Relaxed surfaces of InScNa2S4 (P2/m)

Miller indices refer to the conventional cell with roughly a = 6.5 Å, b = 3.8 Å, c = 6.9 Å, beta = 108.3°. A slab's termination, or an adsorbate's site, needn't be the most stable one. Unless it was free, the lattice is the bulk crystal's, which may come from another functional.

A (10-1) slab (3 In, 6 Na, 12 S and 3 Sc atoms), relaxed in r2SCAN+rVV10 with the first 8 atoms held:
24
Lattice="3.7716 0 0 0 7.8699 0 0 0 28.7704" pbc="T T F"
S 1.886 6.062 12.923
Na 0 0.312 13.039
In 0 4.247 13.039
S 1.886 2.433 13.154
S 0 4.223 15.703
S 0 0.648 15.848
Sc 1.886 2.436 15.775
Na 1.886 6.371 15.775
S 1.886 1.779 7.343
Na 0 3.952 7.468
S 1.886 6.144 7.654
In 0 0.119 7.775
Na 1.886 2.148 10.252
S 0 4.276 10.343
Sc 1.886 6.044 10.277
S 0 7.855 10.325
S 1.886 2.438 18.409
In 0 0.648 18.547
Na 0 4.533 18.549
S 1.886 6.661 18.535
Sc 1.886 6.59 21.023
S 0 0.543 21.193
Na 1.886 2.759 21.305
S 0 4.943 21.379

A (111) slab (4 In, 8 Na, 16 S and 4 Sc atoms), relaxed in r2SCAN+rVV10:
32
Lattice="7.5698 0 0 -0.045 7.8875 0 0 0 23.305" pbc="T T F"
S 3.778 3.578 7.341
S 7.504 3.607 7.398
Na 1.862 5.767 7.495
Na 5.645 5.781 7.478
S 0.015 0.106 7.623
S 3.816 0.077 7.692
Sc 5.652 1.918 7.808
In 1.872 1.962 7.794
Na 3.755 3.972 10.176
Na 7.541 3.975 10.227
S 1.883 1.818 10.332
S 5.623 1.843 10.273
In -0.041 7.868 10.258
Sc 3.721 7.876 10.283
S 1.888 6.074 10.388
S 5.63 6.104 10.381
S -0.029 7.857 12.924
S 3.713 7.887 12.917
S 0.023 4.23 13.032
S 3.762 4.256 12.973
Sc 1.88 6.085 13.022
In 5.641 6.093 13.047
Na 1.891 2.102 13.129
Na 5.674 2.098 13.078
In 3.773 4.111 15.511
Sc -0.006 4.155 15.497
S 1.829 5.997 15.613
S 5.63 5.967 15.682
Na 0.001 0.293 15.827
Na 3.784 0.306 15.81
S 5.711 2.467 15.907
S 1.867 2.495 15.964

A (20-1) slab (8 In, 16 Na, 32 S and 8 Sc atoms), relaxed in r2SCAN+rVV10:
64
Lattice="7.5433 0 0 0 13.2956 0 0 0 27.8579" pbc="T T F"
Na 5.653 2.799 7.608
Na 3.796 9.474 7.567
S 5.633 7.534 8.073
S 1.896 7.631 8.107
S 3.797 0.919 8.222
S 7.526 0.947 8.237
In 3.743 6.316 9.206
In 0.015 6.369 9.201
Sc 1.876 12.971 9.221
Sc 5.674 12.924 9.261
S 5.668 4.543 9.839
S 3.765 11.173 9.771
S 1.867 4.61 9.87
S 0.014 11.213 9.851
Na 0.044 2.575 10.571
Na 3.724 2.58 10.555
Na 1.856 9.213 10.574
Na 5.692 9.205 10.56
S 1.904 0.606 11.535
S 5.642 0.61 11.549
S 3.784 7.244 11.589
S 7.529 7.248 11.589
Sc 1.889 5.578 12.285
Sc 5.652 5.558 12.282
In 3.775 12.222 12.321
In 7.541 12.209 12.282
S 0.001 3.997 13.078
S 3.769 4.002 13.09
S 5.65 10.644 13.147
S 1.893 10.659 13.159
Na 1.885 2.009 13.928
Na 5.657 2.017 13.93
Na 0 8.664 13.932
Na 3.771 8.657 13.926
S 1.878 6.678 14.711
S 5.665 6.663 14.699
S 3.773 0.029 14.779
S 7.54 0.023 14.768
In 0.003 5.099 15.537
In 3.77 5.112 15.576
Sc 5.661 11.743 15.573
Sc 1.88 11.763 15.576
S 1.87 3.415 16.309
S 5.676 3.419 16.323
S 0.012 10.077 16.269
S 3.757 10.073 16.269
Na 7.495 1.445 17.303
Na 3.816 1.451 17.287
Na 1.921 8.116 17.298
Na 5.628 8.108 17.284
S 3.786 6.109 18.007
S 5.639 12.712 17.988
S 1.896 12.778 18.019
S 7.536 6.149 18.087
Sc 1.902 4.398 18.597
Sc 5.647 4.35 18.637
In 3.787 10.953 18.657
In 7.514 11.006 18.652
S 0.025 3.107 19.636
S 3.754 3.079 19.621
S 5.667 9.691 19.751
S 1.861 9.787 19.785
Na 1.881 1.227 20.25
Na 0.024 7.847 20.291
